Relaxed surfaces of Cd3Li2O4 (R-3m)

Miller indices refer to the conventional cell with roughly a = 3.3 Å, c = 32.0 Å. A slab's termination, or an adsorbate's site, needn't be the most stable one. Unless it was free, the lattice is the bulk crystal's, which may come from another functional.

A (10-17) slab (15 Cd, 10 Li and 20 O atoms), relaxed in r2SCAN:
45
Lattice="3.3048 0 0 -1.6524 12.7502 0 0 0 25.663" pbc="T T F"
Li 0 5.268 7.27
O 1.652 6.261 7.711
Cd 0 7.94 7.792
O 1.652 9.59 7.847
Cd 0 11.245 7.948
O 0 0.152 8.021
Cd 1.652 1.816 8.136
O 0 3.494 8.231
Li 1.652 4.524 8.738
Li 1.652 6.705 9.644
O 0 7.719 10.14
Cd 1.652 9.421 10.196
O 0 11.084 10.287
Cd 0 -0.001 10.373
O 1.652 1.662 10.484
Cd 0 3.32 10.598
O 1.652 5.022 10.669
Li 0 6.036 11.169
Li 0 8.209 12.067
O 1.652 9.224 12.56
Cd 0 10.922 12.628
O 1.652 12.586 12.725
Cd 1.652 1.499 12.832
O 0 3.162 12.938
Cd 1.652 4.826 13.035
O 0 6.524 13.103
Li 1.652 7.539 13.596
Li 1.652 9.712 14.494
O 0 10.727 14.994
Cd 1.652 12.429 15.065
O 1.652 1.336 15.18
Cd 0 2.999 15.29
O 1.652 4.665 15.376
Cd 0 6.327 15.467
O 1.652 8.029 15.523
Li 0 9.043 16.019
Li 0 11.224 16.925
O 1.652 12.254 17.432
Cd 1.652 1.182 17.527
O 0 2.846 17.642
Cd 1.652 4.503 17.715
O 0 6.158 17.816
Cd 1.652 7.808 17.871
O 0 9.487 17.952
Li 1.652 10.481 18.393

A (1 0 -1 10) slab (15 Cd, 10 Li and 20 O atoms), relaxed in r2SCAN:
45
Lattice="3.3048 0 0 0 14.4563 0 0 0 24.1501" pbc="T T F"
O 0 2.88 7.322
Cd 1.652 1.28 7.447
Li 1.652 3.934 7.436
O 0 14.123 7.622
Cd 1.652 12.539 7.814
O 0 10.931 7.976
Li 1.652 6.729 8.082
Cd 1.652 9.348 8.163
O 0 7.702 8.327
O 1.652 5.065 9.123
Cd 0 3.292 9.537
Li 0 6.079 9.548
O 1.652 1.599 9.817
Cd 0 14.424 9.976
Li 0 8.392 10.176
O 1.652 12.78 10.177
Cd 0 11.151 10.342
O 1.652 9.476 10.537
O 0 6.88 11.418
Cd 1.652 5.222 11.619
O 0 3.591 11.8
Li 1.652 7.976 11.781
Cd 1.652 1.889 12.075
O 0 0.186 12.35
Li 1.652 10.258 12.369
Cd 1.652 13.012 12.531
O 0 11.354 12.732
O 1.652 8.757 13.614
Cd 0 7.083 13.808
O 1.652 5.454 13.973
Li 0 9.842 13.974
Cd 0 3.81 14.174
O 1.652 2.179 14.333
Cd 0 0.485 14.613
Li 0 12.155 14.602
O 1.652 13.169 15.027
O 0 10.531 15.823
Cd 1.652 8.886 15.987
Li 1.652 11.505 16.068
O 0 7.303 16.174
Cd 1.652 5.695 16.336
O 0 4.111 16.528
Cd 1.652 2.497 16.703
Li 1.652 14.3 16.714
O 0 0.897 16.828

A (10-14) slab (24 Cd, 16 Li and 32 O atoms), relaxed in r2SCAN with the first 28 atoms held:
72
Lattice="6.6097 0 0 0 11.5122 0 0 0 25.181" pbc="T T F"
O 1.652 2.961 10.771
O 4.957 2.961 10.771
O 0 5.705 10.818
O 3.305 5.705 10.818
Cd 1.652 7.35 11.251
Cd 4.957 7.35 11.251
Li 0 3.844 11.471
Li 3.305 3.844 11.471
O 0 8.956 11.698
O 3.305 8.956 11.698
Cd 1.652 10.564 12.144
Cd 4.957 10.564 12.144
O 0 0.659 12.59
O 3.305 0.659 12.59
Li 0 5.77 12.817
Li 3.305 5.77 12.817
Cd 1.652 2.265 13.037
Cd 4.957 2.265 13.037
O 0 3.91 13.471
O 3.305 3.91 13.471
O 1.652 6.654 13.518
O 4.957 6.654 13.518
Cd 0 8.298 13.951
Cd 3.305 8.298 13.951
Li 1.652 4.793 14.172
Li 4.957 4.793 14.172
O 1.652 9.905 14.398
O 4.957 9.905 14.398
O 0 10.792 7.202
Li 0 4.001 7.507
Li 3.305 3.955 7.466
Cd 1.571 0.611 7.647
Cd 5.039 0.611 7.647
O 3.305 1.943 7.965
O 1.67 4.822 8.141
O 4.94 4.822 8.141
O 0 2.216 8.199
Cd 0 6.436 8.581
Cd 3.305 6.425 8.551
Li 1.606 3.014 8.852
Li 5.004 3.014 8.852
O 1.67 7.975 8.998
O 4.939 7.975 8.998
Cd 0 9.602 9.129
Cd 3.305 9.54 9.465
O 1.711 11.196 9.834
O 4.899 11.196 9.834
Li 1.66 4.869 10.152
Li 4.949 4.869 10.152
Cd 0 1.278 10.358
Cd 3.305 1.298 10.35
Cd 3.305 0.006 14.838
Cd 0 0.001 14.855
O 1.607 1.618 15.32
O 5.003 1.618 15.32
Li 1.671 6.676 15.484
Li 4.938 6.676 15.484
Cd 0 3.275 15.705
Cd 3.305 3.21 15.963
O 1.623 4.865 16.151
O 4.987 4.865 16.151
O 3.305 7.538 16.176
O 0 7.67 16.262
Cd 1.669 9.138 16.633
Cd 4.941 9.138 16.633
Li 0 5.718 16.838
Li 3.305 5.699 16.818
O 3.305 10.578 17.034
O 0 10.988 17.221
Cd 1.73 0.733 17.528
Cd 4.879 0.733 17.528
O 3.305 2.049 17.936

A (10-14) slab (24 Cd, 16 Li and 32 O atoms), relaxed in r2SCAN:
72
Lattice="6.6097 0 0 0 11.5122 0 0 0 25.181" pbc="T T F"
Cd 0 0.547 7.297
O 1.591 1.905 7.695
O 5.018 1.905 7.695
Li 1.657 6.746 7.973
Li 4.953 6.746 7.973
Cd 3.305 3.275 8.065
Cd 0 3.449 8.149
O 1.675 4.926 8.598
O 4.934 4.926 8.598
O 0 7.625 8.601
O 3.305 7.626 8.594
Cd 1.676 9.209 9.001
Cd 4.933 9.209 9.001
O 0 10.777 9.074
Li 0 5.806 9.31
Li 3.305 5.759 9.286
O 3.305 10.764 9.458
Cd 1.722 0.961 9.797
Cd 4.887 0.961 9.797
O 0 2.546 10.396
O 3.305 2.577 10.382
Li 0 7.68 10.604
Li 3.305 7.675 10.603
Cd 1.655 4.148 10.831
Cd 4.955 4.148 10.831
O 0 5.803 11.264
O 3.305 5.813 11.26
O 1.628 8.553 11.269
O 4.981 8.553 11.269
Cd 0 10.203 11.668
Cd 3.305 10.208 11.676
Li 1.652 6.682 11.937
Li 4.958 6.682 11.937
O 1.625 0.28 12.047
O 4.985 0.28 12.047
Cd 0 1.898 12.578
Cd 3.305 1.897 12.603
O 1.68 3.515 13.134
O 4.93 3.515 13.134
Li 1.653 8.625 13.244
Li 4.957 8.625 13.244
Cd 0 5.099 13.505
Cd 3.305 5.104 13.513
O 1.676 6.754 13.912
O 4.933 6.754 13.912
O 0 9.495 13.921
O 3.305 9.504 13.917
Cd 1.65 11.159 14.35
Cd 4.96 11.159 14.35
Li 0 7.632 14.578
Li 3.305 7.627 14.577
O 0 1.218 14.799
O 3.305 1.249 14.785
Cd 1.583 2.834 15.384
Cd 5.027 2.834 15.384
O 0 4.543 15.723
Li 0 9.548 15.895
Li 3.305 9.501 15.871
O 3.305 4.53 16.107
Cd 1.629 6.098 16.18
Cd 4.981 6.098 16.18
O 0 7.681 16.587
O 3.305 7.682 16.58
O 1.629 10.382 16.583
O 4.98 10.382 16.583
Cd 3.305 0.346 17.032
Cd 0 0.52 17.116
Li 1.648 8.561 17.208
Li 4.961 8.561 17.208
O 1.713 1.889 17.486
O 4.896 1.889 17.486
Cd 3.305 3.248 17.884

A (0001) slab (6 Cd, 4 Li and 8 O atoms), relaxed in r2SCAN with the first 10 atoms held:
18
Lattice="3.3048 0 0 -1.6524 2.8621 0 0 0 34.7318" pbc="T T F"
Cd 0 1.908 11.935
O 1.652 0.954 13.304
Cd 0 0 14.671
O 0 1.908 16.079
Li 1.652 0.954 16.68
Li 0 1.908 18.051
O 1.652 0.954 18.653
Cd 0 0 20.06
O 0 1.908 21.428
Cd 1.652 0.954 22.797
Li 0 0 7.222
O 0 1.908 7.774
Cd 1.652 0.954 9.196
O 0 0 10.567
O 0 0 24.165
Cd 0 1.908 25.535
O 1.652 0.954 26.957
Li 0 0 27.51
